Relaxed surfaces of Sc3SnB (Pm-3m)

Miller indices refer to the conventional cell with roughly a = 4.6 Å. A slab's termination, or an adsorbate's site, needn't be the most stable one. Unless it was free, the lattice is the bulk crystal's, which may come from another functional.

A (100) slab (3 B, 9 Sc and 3 Sn atoms), relaxed in r2SCAN with the first 5 atoms held:
15
Lattice="4.6473 0 0 0 4.6473 0 0 0 26.5181" pbc="T T F"
Sn 0 0 12.097
Sc 2.324 2.324 12.097
Sc 2.324 0 14.421
Sc 0 2.324 14.421
B 2.324 2.324 14.421
Sc 2.324 2.324 7.466
Sn 0 0 7.676
Sc 2.324 0 9.749
Sc 0 2.324 9.749
B 2.324 2.324 9.758
Sc 2.324 2.324 16.749
Sn 0 0 16.769
Sc 2.324 0 18.973
Sc 0 2.324 18.973
B 2.324 2.324 19.088

A (110) slab (5 B, 15 Sc and 5 Sn atoms), relaxed in r2SCAN:
25
Lattice="4.6473 0 0 0 6.5722 0 0 0 31.3305" pbc="T T F"
Sc 2.324 2.064 7.883
B 2.324 0.125 8.959
Sc 0 6.534 9.096
Sn 0 3.184 9.302
Sc 2.324 4.791 10.585
Sc 2.324 1.486 10.85
Sc 0 3.241 12.42
B 2.324 3.273 12.382
Sn 0 6.521 12.39
Sc 2.324 4.939 13.982
Sc 2.324 1.654 14.054
Sn 0 3.279 15.665
Sc 0 6.549 15.665
B 2.324 6.555 15.665
Sc 2.324 1.654 17.276
Sc 2.324 4.939 17.348
Sc 0 3.241 18.911
B 2.324 3.273 18.948
Sn 0 6.521 18.94
Sc 2.324 1.486 20.481
Sc 2.324 4.791 20.745
Sn 0 3.184 22.028
Sc 0 6.534 22.235
B 2.324 0.125 22.372
Sc 2.324 2.064 23.447

A (310) slab (14 B, 42 Sc and 14 Sn atoms), relaxed in r2SCAN:
70
Lattice="9.2945 0 0 0 14.6959 0 0 0 25.1871" pbc="T T F"
Sc 2.324 7.373 7.622
Sc 2.324 0.859 7.783
B 2.324 13.365 8.106
B 6.971 13.154 8.203
Sc 4.7 13.429 8.264
Sc 9.242 13.429 8.264
Sn 0.036 5.799 8.46
Sn 4.612 5.799 8.46
Sc 6.971 3.678 8.979
Sc 2.324 3.819 9.034
Sc 2.324 11.126 9.008
Sc 6.971 11.11 9.068
B 2.324 8.819 9.423
Sc 4.669 8.697 9.639
Sc 9.273 8.697 9.639
B 6.971 8.87 9.611
Sn 0.076 1.521 9.75
Sn 4.571 1.521 9.75
Sc 6.971 6.588 10.225
Sc 6.971 14.181 10.248
Sc 2.324 13.988 10.432
Sc 2.324 6.593 10.517
Sn 0.022 11.755 11.046
Sn 4.625 11.755 11.046
B 6.971 4.41 11.146
Sc -0.001 4.414 11.181
B 2.324 4.392 11.214
Sc 4.648 4.414 11.181
Sc 2.324 9.519 11.831
Sc 6.971 9.5 11.786
Sc 6.971 2.242 11.901
Sc 2.324 2.208 11.983
Sc 0 0 12.594
Sc 4.647 0 12.594
B 6.971 0.015 12.557
Sn 0 7.348 12.594
Sn 4.647 7.348 12.594
B 2.324 14.681 12.63
Sc 6.971 12.488 13.204
Sc 2.324 12.454 13.286
Sc 2.324 5.196 13.401
Sc 6.971 5.177 13.356
Sc 0.001 10.282 14.006
B 2.324 10.286 14.041
Sc 4.647 10.282 14.006
B 6.971 10.304 13.973
Sn 4.67 2.941 14.141
Sn 9.272 2.941 14.141
Sc 6.971 8.103 14.67
Sc 6.971 0.708 14.755
Sc 2.324 0.515 14.939
Sc 2.324 8.107 14.962
Sn 4.723 13.175 15.437
Sn 9.219 13.175 15.437
Sc 0.022 5.999 15.549
Sc 4.625 5.999 15.549
B 2.324 5.826 15.576
B 6.971 5.877 15.764
Sc 2.324 3.586 16.12
Sc 6.971 3.57 16.18
Sc 6.971 10.877 16.153
Sc 2.324 11.017 16.208
Sn 4.683 8.897 16.728
Sn 9.259 8.897 16.728
Sc 0.052 1.267 16.923
Sc 4.595 1.267 16.923
B 2.324 1.542 16.984
B 6.971 1.331 17.082
Sc 6.971 13.837 17.404
Sc 6.971 7.323 17.565

A (210) slab (6 B, 18 Sc and 6 Sn atoms), relaxed in r2SCAN with the first 10 atoms held:
30
Lattice="4.6473 0 0 0 10.3916 0 0 0 26.3307" pbc="T T F"
Sc 2.324 3.117 11.607
Sn 0 8.313 11.607
Sc 0 1.039 12.646
B 2.324 1.039 12.646
Sc 2.324 6.235 12.646
Sn 0 4.157 13.685
Sc 2.324 9.352 13.685
Sc 2.324 2.078 14.724
Sc 0 7.274 14.724
B 2.324 7.274 14.724
Sc 2.324 1.13 7.717
Sn 0 6.205 7.781
B 2.324 9.514 8.431
Sc 2.324 4.32 8.49
Sc 0 9.257 8.493
Sc 2.324 7.247 9.387
Sn 0 2.069 9.528
Sc 0 5.2 10.6
B 2.324 5.186 10.593
Sc 2.324 10.306 10.589
Sc 2.324 5.164 15.658
Sn 0 0.014 15.796
Sc 0 3.167 16.737
Sc 2.324 8.145 16.916
B 2.324 3.139 16.994
Sn 0 6.179 17.649
Sc 2.324 0.902 17.746
Sc 2.324 4.626 18.656
Sc 0 9.126 18.872
B 2.324 9.376 18.878
